Relaxed surfaces of CaSiO3 (P212121)

Miller indices refer to the conventional cell with roughly a = 4.3 Å, b = 5.2 Å, c = 11.6 Å. A slab's termination, or an adsorbate's site, needn't be the most stable one. Unless it was free, the lattice is the bulk crystal's, which may come from another functional.

A (001) slab (4 Ca, 12 O and 4 Si atoms), relaxed in r2SCAN with the first 10 atoms held:
20
Lattice="4.3574 0 0 0 5.1539 0 0 0 25.0251" pbc="T T F"
O 1.321 3.774 10.234
O 3.089 1.899 10.613
Si 2.921 3.493 10.55
Ca 0.785 0.922 11.183
O 3.398 4.396 11.769
O 0.96 1.819 13.256
Ca 3.572 3.499 13.842
O 1.269 4.476 14.412
Si 1.436 0.916 14.475
O 3.036 1.197 14.791
O 1.22 3.16 7.573
Ca 2.932 1.701 8.153
O 0.925 0.611 8.592
Si 0.76 4.168 8.691
O 3.502 3.948 9.046
O 0.856 1.371 15.979
Si 3.597 1.591 16.334
O 3.433 3.188 16.433
Ca 1.425 4.278 16.872
O 3.138 0.583 17.452

A (011) slab (12 Ca, 36 O and 12 Si atoms), relaxed in r2SCAN:
60
Lattice="4.3574 0 0 0 12.5942 0 0 0 28.8107" pbc="T T F"
O 1.272 7.623 7.761
Ca 0.941 11.795 8.061
O 1.06 3.455 8.335
O 3.164 12.403 8.352
Ca 1.235 5.591 8.718
Si 1.471 8.492 9.057
O 0.998 10.016 9.236
Si 0.704 2.603 9.598
O 3.049 8.467 9.588
Si 2.923 0.668 9.704
O 1.282 0.993 9.653
O 3.461 2.21 9.693
O 3.292 5.759 9.993
O 0.902 7.483 10.319
Si 3.638 7.244 10.531
O 3.303 12.482 11.049
O 0.997 3.236 11.061
Ca 3.469 10.219 11.155
Ca 3.039 4.149 11.729
O 3.382 7.649 12.052
O 1.195 10.047 12.208
Ca 0.791 1.106 12.329
O 3.115 2.006 13.04
O 1.183 5.359 12.999
Ca 1.313 7.63 13.039
Si 1.36 10.659 13.683
O 0.888 12.149 13.955
O 2.963 10.478 14.062
O 3.477 4.289 14.259
Si 0.732 4.656 14.351
Si 2.911 2.725 14.46
O 1.298 3.093 14.552
O 0.785 9.498 14.749
O 3.067 7.827 14.856
Si 3.539 9.317 15.128
O 3.362 2.023 15.812
O 0.936 5.376 15.771
Ca 3.492 12.346 15.772
Ca 2.97 6.276 16.481
O 3.373 9.929 16.603
O 1.204 12.327 16.758
Ca 0.86 3.233 17.082
O 3.176 4.146 17.75
Ca 1.291 9.757 17.656
O 1.124 7.494 17.762
Si 1.459 0.138 18.28
O 3.081 12.493 18.491
O 1.113 1.623 18.817
O 1.283 5.172 19.117
Si 0.744 6.714 19.107
Si 2.883 4.778 19.213
O 3.461 6.389 19.158
O 0.87 11.509 19.223
O 3.176 9.96 19.574
Si 3.65 11.484 19.754
Ca 3.413 1.791 20.093
O 3.238 3.927 20.476
O 0.985 7.573 20.459
Ca 3.12 8.181 20.75
O 3.451 12.353 21.05

A (110) slab (16 Ca, 48 O and 16 Si atoms), relaxed in r2SCAN with the first 34 atoms held:
80
Lattice="6.749 0 0 0 11.4914 0 0 0 27.5493" pbc="T T F"
Ca 3.286 9.948 11.283
Si 6.693 10.581 11.255
O 5.965 0.594 11.397
O 3.392 0.974 11.536
Ca 6.268 7.289 11.748
O 6.535 4.772 11.81
Si 2.87 6.656 11.784
Si 4.717 0.91 12.437
O 1.053 10.518 12.412
Ca 1.32 1.544 12.474
O 4.196 6.719 12.686
O 1.622 6.34 12.825
Ca 4.301 4.202 12.938
Si 0.895 4.835 12.967
O 1.892 3.616 13.186
O 4.698 10.897 13.179
O 5.099 2.13 13.384
O 6.424 7.875 14.165
O 0.076 5.151 14.371
O 2.882 9.362 14.363
Ca 0.473 9.948 14.611
Si 3.879 10.581 14.582
O 3.152 0.594 14.724
O 0.578 0.974 14.864
O 3.721 4.772 15.138
Si 0.057 6.656 15.112
Ca 3.454 7.289 15.076
O 4.989 10.518 15.739
Si 1.904 0.91 15.765
Ca 5.255 1.544 15.801
O 1.382 6.719 16.013
O 5.558 6.34 16.152
Ca 1.488 4.202 16.266
Si 4.831 4.835 16.295
O 1.241 9.307 7.629
O 6.571 5.736 7.683
O 4.495 7.714 7.776
O 1.672 0.526 7.888
Ca 1.871 7.102 8.217
O 5.735 0.706 8.431
Si 5.591 6.742 8.449
Si 1.94 10.461 8.396
Ca 5.57 9.546 8.46
O 2.388 4.905 8.685
Si 0.449 0.958 8.952
O 3.39 10.433 9.051
Ca 3.697 1.423 9.204
Ca 0.111 4.263 9.449
O 6.613 7.625 9.394
O 4.803 5.863 9.619
Si 3.62 4.729 9.673
O 1.004 2.147 9.836
O 4.457 3.364 9.752
O 0.813 10.883 9.799
O 2.503 7.849 10.805
O 5.588 9.484 10.991
O 2.969 5.112 11.155
O 1.805 10.858 16.394
O 5.935 3.738 16.558
O 2.271 2.103 16.744
O 3.771 7.893 17.713
O 3.961 5.137 17.75
O 0.317 9.109 17.797
O 6.72 0.118 17.93
Si 1.154 10.475 17.876
Ca 4.663 10.008 18.1
O 4.91 1.879 18.155
Ca 1.077 7.169 18.346
O 1.384 4.688 18.498
Si 4.325 6.704 18.597
O 2.386 10.651 18.864
Si 5.932 0.996 19.1
Ca 5.953 3.8 19.09
O 5.788 6.452 19.118
Si 2.834 4.716 19.153
Ca 2.903 1.356 19.332
O 3.102 6.271 19.661
O 0.279 1.968 19.773
O 3.533 3.562 19.92
O 4.952 11.482 19.866

A (111) slab (16 Ca, 48 O and 16 Si atoms), relaxed in r2SCAN with the first 36 atoms held:
80
Lattice="6.749 0 0 2.8133 11.9635 0 0 0 28.7324" pbc="T T F"
Si 7.53 10.665 11.794
Ca 4.133 11.263 12.005
O 7.511 9.013 12.087
O 2.489 5.836 12.194
O 6.535 2.585 12.265
Si 2.87 4.402 12.764
O 5.695 7.209 12.798
Ca 6.268 5.02 12.906
O 7.912 11.573 13.042
Ca 4.301 1.724 13.19
Ca 3.286 7.703 13.199
O 1.892 1.092 13.265
Si 6.693 8.319 13.347
Si 0.895 2.324 13.394
O 4.196 4.212 13.648
O 1.622 3.809 13.676
O 5.965 9.725 13.902
O 3.392 10.051 14.142
O 7.802 7.937 14.441
O 6.825 2.237 14.83
Si 4.717 9.739 14.99
Ca 8.069 10.338 15.201
O 4.698 8.088 15.283
O 6.424 4.911 15.39
O 3.721 1.659 15.461
Si 6.806 3.476 15.96
O 2.882 6.283 15.994
Ca 3.454 4.095 16.102
O 5.099 10.647 16.238
Ca 1.488 0.798 16.386
Ca 7.222 6.777 16.395
O 5.828 0.166 16.461
Si 3.879 7.394 16.543
Si 4.831 1.399 16.59
O 1.382 3.287 16.844
O 5.558 2.883 16.872
O 5.439 11.632 8.024
O 6.609 0.565 8.198
Ca 4.45 0.555 8.839
Si 4.013 11.841 8.783
O 5.555 7.246 8.88
Ca 5.973 9.434 9.026
O 3.757 10.157 9.058
O 1.985 3.864 9.239
O 8.183 8.661 9.169
O 4.585 2.696 9.455
Si 5.385 6.034 9.806
Ca 6.983 2.56 9.874
Si 3.396 3.656 9.92
O 3.986 5.273 9.864
Si 2.629 9.379 9.955
Ca 1.871 6.485 10.062
O 1.413 0.675 10.194
O 6.56 5.338 10.576
O 8.848 10.729 10.792
O 6.259 10.988 10.881
O 3.366 8.348 10.953
O 3.13 3.324 11.534
O 3.129 8.723 17.173
O 7.296 9.209 17.359
O 5 6.834 17.582
O 4.072 1.309 18.061
Si 8.603 8.887 18.234
Ca 5.184 10.009 18.376
O 3.409 3.962 18.502
O 1.32 0.454 18.56
O 8.313 7.26 18.639
Si 3.943 2.569 19.146
Ca 0.793 2.864 19.201
Ca 5.021 5.331 19.417
O 2.347 9.804 19.405
O 7.387 5.111 19.71
Si 1.891 6.057 19.658
O 5.374 2.826 19.818
Ca 8.463 11.839 19.996
Si 2.031 0.443 20.069
O 6.004 11.279 20.073
O 2.778 1.983 20.151
O 3.203 6.107 20.462
O 0.768 0.52 21.031

A (001) slab (8 Ca, 24 O and 8 Si atoms), relaxed in r2SCAN with the first 22 atoms held:
40
Lattice="4.3574 0 0 0 5.1539 0 0 0 36.5165" pbc="T T F"
O 3.398 4.396 11.769
O 0.96 1.819 13.256
Ca 3.572 3.499 13.842
O 1.269 4.476 14.412
Si 1.436 0.916 14.475
O 3.036 1.197 14.791
O 0.858 1.38 15.98
Si 3.615 1.661 16.296
O 3.447 3.255 16.359
Ca 1.394 4.232 16.929
O 3.138 0.758 17.515
O 1.219 3.335 19.001
Ca 2.964 1.655 19.587
O 0.91 0.678 20.157
Si 0.743 4.238 20.221
O 3.5 3.957 20.537
O 1.321 3.774 21.725
Si 2.921 3.493 22.041
O 3.089 1.899 22.105
Ca 0.785 0.922 22.675
O 3.398 4.396 23.261
O 0.96 1.819 24.747
O 1.207 3.157 7.597
Ca 2.943 1.706 8.153
O 0.931 0.619 8.585
Si 0.754 4.182 8.7
O 3.489 3.99 9.046
O 1.308 3.807 10.26
Si 2.907 3.516 10.541
O 3.078 1.912 10.56
Ca 0.768 0.911 11.167
Ca 3.589 3.488 25.349
Si 1.45 0.939 25.975
O 1.28 4.489 25.956
O 3.049 1.23 26.257
O 0.868 1.413 27.471
Si 3.603 1.605 27.816
O 3.426 3.196 27.931
Ca 1.415 4.283 28.364
O 3.15 0.58 28.92
